Relaxed surfaces of TlScO4H2 (Pm)

Miller indices refer to the conventional cell with roughly a = 5.8 Å, b = 3.4 Å, c = 5.0 Å, beta = 112.7°. A slab's termination, or an adsorbate's site, needn't be the most stable one. Unless it was free, the lattice is the bulk crystal's, which may come from another functional.

A (100) slab (6 H, 12 O, 3 Sc and 3 Tl atoms), relaxed in r2SCAN+rVV10 with the first 8 atoms held:
24
Lattice="3.3112 0 0 0 5.0543 0 0 0 29.4874" pbc="T T F"
O 1.656 2.325 12.881
Tl 0 0.814 13.416
H 1.656 3.204 13.387
O 1.656 4.587 14.105
O 0 1.202 15.772
H 0 2.162 16.063
Sc 1.656 4.861 16.163
O 0 3.69 16.606
O 1.656 4.546 7.418
H 1.656 0.394 7.859
Tl 0 3.288 8.168
O 1.656 1.885 8.618
O 0 3.413 10.458
H 0 4.39 10.746
Sc 1.656 1.986 10.755
O 0 0.811 11.113
O 1.656 0.265 18.263
H 1.656 1.188 18.725
Tl 0 3.865 18.906
O 1.656 2.498 19.401
O 0 4.081 21.221
H 0 0.004 21.495
Sc 1.656 2.535 21.458
O 0 1.536 21.845

A (100) slab (6 H, 12 O, 3 Sc and 3 Tl atoms), relaxed in r2SCAN+rVV10 with the first 8 atoms held:
24
Lattice="3.3112 0 0 0 5.0543 0 0 0 29.5252" pbc="T T F"
O 0 3.315 12.881
H 0 4.275 13.172
Sc 1.656 1.919 13.271
O 0 0.749 13.715
O 1.656 2.325 15.421
H 1.656 3.204 15.927
Tl 0 0.814 15.956
O 1.656 4.587 16.644
O 0 0.545 7.566
H 0 1.53 7.688
Sc 1.656 4.391 8.065
O 0 3.122 8.257
O 1.656 4.568 10.099
Tl 0 3.02 10.544
H 1.656 0.468 10.596
O 1.656 1.707 11.156
O 0 1.233 18.265
H 0 2.204 18.535
Sc 1.656 4.877 18.746
O 0 3.71 19.066
O 1.656 0.161 20.875
H 1.656 1.065 21.359
Tl 0 3.608 21.356
O 1.656 2.472 21.982

A (11-1) slab (8 H, 16 O, 4 Sc and 4 Tl atoms), relaxed in r2SCAN+rVV10 with the first 16 atoms held:
32
Lattice="6.0424 0 0 2.4605 5.6651 0 0 0 23.9353" pbc="T T F"
O 4.541 3.088 10.105
O 0.344 0.097 10.19
H 1.08 0.72 10.508
H 5.343 3.517 10.526
Tl 4.215 0.769 10.572
Sc 2.465 3.639 10.588
O 2.237 1.623 11.03
O 6.621 4.276 11.175
O 4.572 0.885 12.845
O 2.726 3.876 12.761
H 5.307 1.508 13.163
Tl 2.401 1.557 13.227
H 3.528 4.305 13.182
Sc 6.693 4.427 13.244
O 6.464 2.411 13.686
O 4.807 5.064 13.83
O 4.575 4.905 7.371
O 6.304 2.308 7.54
H 5.332 5.505 7.601
H 7.155 2.756 7.797
Tl 0.184 0.107 7.945
Sc 4.371 2.914 8.095
O 4.163 0.831 8.247
O 2.458 3.539 8.457
O 7.053 4.866 15.254
O 2.732 1.753 15.508
H 7.917 5.048 15.711
H 3.407 2.413 15.801
Sc 5.033 5.205 15.819
Tl 6.268 1.975 15.962
O 0.748 0.072 16.405
O 4.836 3.325 16.395

A (001) slab (6 H, 12 O, 3 Sc and 3 Tl atoms), relaxed in r2SCAN+rVV10 with the first 10 atoms held:
24
Lattice="3.3112 0 0 0 5.8274 0 0 0 29.0303" pbc="T T F"
H 1.656 2.737 12.16
H 0 5.693 12.16
O 1.656 2.57 13.709
O 0 5.741 13.781
Sc 1.656 0.751 14.711
Tl 0 3.676 14.654
O 0 1.622 15.87
O 1.656 4.723 15.868
H 0 1.698 16.87
H 1.656 4.57 16.871
H 1.656 0.718 7.873
O 1.656 0.615 8.831
O 0 3.817 9.076
Sc 1.656 4.62 9.952
Tl 0 1.806 10.062
O 0 5.61 11.128
O 1.656 2.899 11.16
O 0 1.809 18.35
O 1.656 4.404 18.387
Sc 1.656 2.485 19.341
Tl 0 5.496 19.404
O 1.656 0.658 20.408
O 0 3.34 20.56
H 0 3.375 21.52

A (110) slab (16 H, 32 O, 8 Sc and 8 Tl atoms), relaxed in r2SCAN+rVV10 with the first 20 atoms held:
64
Lattice="6.7025 0 0 3.1866 9.5932 0 0 0 26.2088" pbc="T T F"
Tl 3.421 1.106 11.443
Tl 5.014 5.902 11.443
Sc 6.782 1.051 11.46
Sc 8.375 5.847 11.46
O 1.693 0.087 12.579
O 3.286 4.884 12.579
O 5.208 0.103 12.67
O 6.801 4.899 12.67
H 3.419 3.913 12.842
H 6.734 3.91 12.822
H 5.013 8.71 12.842
H 8.328 8.707 12.822
O 6.693 2.314 13.104
O 8.286 7.111 13.104
O 3.565 2.408 13.216
O 5.158 7.204 13.216
Tl 1.785 1.649 14.271
Sc 5.146 1.594 14.287
Tl 3.378 6.446 14.271
Sc 6.739 6.391 14.287
O 7.038 1.058 7.497
O 8.556 6.727 7.643
Tl 6.67 7.042 8.111
O 4.703 7.46 8.227
Tl 5.263 0.765 8.397
O 6.686 9.385 8.571
Sc 1.497 0.082 8.732
Sc 3.292 5.964 8.755
O 5.004 4.821 9.471
H 1.807 3.671 9.716
H 5.05 3.87 9.702
O 1.964 4.627 9.759
O 3.129 9.16 9.981
O 1.69 1.532 10.21
H 3.093 8.172 10.251
O 5.158 1.894 10.359
O 3.169 6.806 10.531
O 6.857 6.997 10.503
H 6.904 7.903 10.834
O 6.766 0.503 15.362
O 8.292 5.448 15.402
O 3.552 0.774 15.506
O 5.187 5.402 15.49
H 5.232 4.411 15.597
H 3.418 9.101 15.602
H 6.716 9.341 15.63
H 1.663 4.494 15.671
O 6.805 7.851 15.709
O 5.231 2.811 15.906
O 3.56 7.656 16.019
O 1.816 2.92 16.084
Tl 6.901 1.916 17.127
Sc 3.587 2.362 17.059
Tl 8.075 7.255 17.16
Sc 4.378 6.297 17.319
O 3.817 4.27 17.839
O 5.107 1.285 18.212
O 2.044 1.494 18.333
H 3.105 4.575 18.424
O 6.021 6.761 18.384
O 2.753 6.663 18.479
H 2.069 0.65 18.796
H 5.191 1.165 19.162
H 6.191 6.506 19.294

A (001) slab (18 H, 36 O, 9 Sc and 9 Tl atoms), relaxed in r2SCAN+rVV10 with the first 30 atoms held:
72
Lattice="6.7025 0 0 1.7949 8.6368 0 0 0 29.0321" pbc="T T F"
H 1.562 2.792 12.161
H 4.95 2.812 12.16
H 3.314 5.691 12.16
H 6.629 5.671 12.161
H 4.993 8.55 12.161
H 8.38 8.57 12.16
O 1.417 2.709 13.71
O 6.483 5.588 13.71
O 4.848 8.467 13.71
O 4.991 2.836 13.781
O 3.355 5.715 13.781
O 8.422 8.594 13.781
Tl 3.196 1.816 14.655
Sc 6.538 1.811 14.712
Tl 1.561 4.695 14.655
Sc 4.902 4.69 14.712
Sc 3.266 7.569 14.712
Tl 6.627 7.574 14.655
O 1.41 0.801 15.871
O 4.924 0.894 15.869
O 6.476 3.68 15.871
O 3.288 3.773 15.869
O 4.841 6.559 15.871
O 1.653 6.652 15.869
H 1.476 0.839 16.871
H 4.791 0.818 16.872
H 3.155 3.697 16.872
H 6.543 3.718 16.871
H 1.519 6.576 16.872
H 4.907 6.597 16.871
H 4.872 4.786 7.989
H 6.778 7.712 8.032
O 4.865 4.704 8.949
O 6.52 1.819 9.014
O 6.857 7.695 8.991
O 3.426 1.917 9.093
O 1.746 4.816 9.103
O 3.357 7.48 9.054
Tl 1.608 0.884 9.798
Tl 6.731 3.753 9.95
Sc 3.233 3.709 10.006
Sc 1.764 6.627 10.01
Sc 4.969 1.006 10.059
Tl 4.999 6.689 10.205
O 4.902 2.856 11.143
O 6.734 5.745 11.132
O 8.278 8.482 11.147
O 3.367 0.035 11.159
O 1.718 2.817 11.154
O 3.253 5.587 11.161
O 7.997 6.42 18.289
O 4.719 0.679 18.363
O 1.546 0.936 18.363
O 3.006 3.721 18.356
O 5.016 6.635 18.393
O 6.499 3.682 18.511
Tl 3.173 5.682 19.248
Tl 8.252 8.455 19.24
Sc 6.477 5.59 19.34
Sc 1.52 2.687 19.418
Tl 4.755 2.683 19.411
Sc 4.801 8.537 19.46
O 3.066 1.739 20.43
O 3.156 7.556 20.361
O 6.615 1.802 20.614
O 1.369 4.612 20.557
O 4.893 4.715 20.612
O 6.382 7.426 20.574
H 6.615 1.579 21.548
H 1.464 4.677 21.509
H 6.51 7.488 21.522
H 4.699 4.746 21.552

A (010) slab (16 H, 32 O, 8 Sc and 8 Tl atoms), relaxed in r2SCAN+rVV10:
64
Lattice="6.1764 0 0 1.3621 8.8886 0 0 0 28.145" pbc="T T F"
H 2.838 0.007 7.315
O 2.075 0.603 7.52
O 5.774 7.961 7.508
Tl 1.478 8.715 7.536
H 4.801 2.293 9.017
O 3.903 2.715 9.048
O 6.238 1.436 9.098
O 3.845 6.017 9.1
Sc 5.633 6.774 9.219
Sc 2.04 1.974 9.315
H 2.533 6.732 9.258
O 1.627 7.227 9.275
Tl 3.752 4.453 10.536
O 1.723 3.4 10.711
H 6.749 4.58 10.737
Tl 6.119 0.046 10.82
O 6.042 5.285 10.753
O 5.473 7.958 10.835
H 2.997 0.039 10.921
O 2.255 0.749 10.913
O 3.951 2.95 12.32
O 3.724 5.903 12.331
H 4.799 2.407 12.374
Sc 5.654 6.623 12.441
H 2.418 6.832 12.423
O 6.11 1.501 12.452
Sc 1.872 2.264 12.454
O 1.56 7.364 12.486
H 2.926 0.117 14.044
Tl 3.695 4.509 13.999
Tl 6.102 0.064 14.146
O 2.225 0.835 14.062
O 1.696 3.477 14.09
H 6.696 4.562 14.101
O 5.994 5.28 14.083
O 5.466 7.922 14.055
Sc 1.885 2.179 15.704
H 4.825 2.388 15.722
O 3.967 2.92 15.659
O 3.703 5.945 15.693
Sc 5.641 6.709 15.691
O 6.131 1.459 15.814
H 2.392 6.852 15.771
O 1.544 7.394 15.825
H 6.766 4.483 17.224
O 6.024 5.193 17.232
O 1.703 3.514 17.31
Tl 3.712 4.49 17.325
H 2.98 0.136 17.408
O 2.273 0.84 17.392
O 5.492 7.845 17.434
Tl 6.159 0.008 17.609
Sc 5.809 6.418 18.83
Sc 1.864 2.33 18.926
H 4.94 2.288 18.887
O 4.034 2.783 18.87
O 6.252 1.573 19.045
O 3.831 5.88 19.047
H 2.394 6.737 19.128
O 1.496 7.16 19.097
O 2.005 3.517 20.637
Tl 3.885 4.271 20.609
O 5.844 5.047 20.625
H 6.607 4.451 20.83
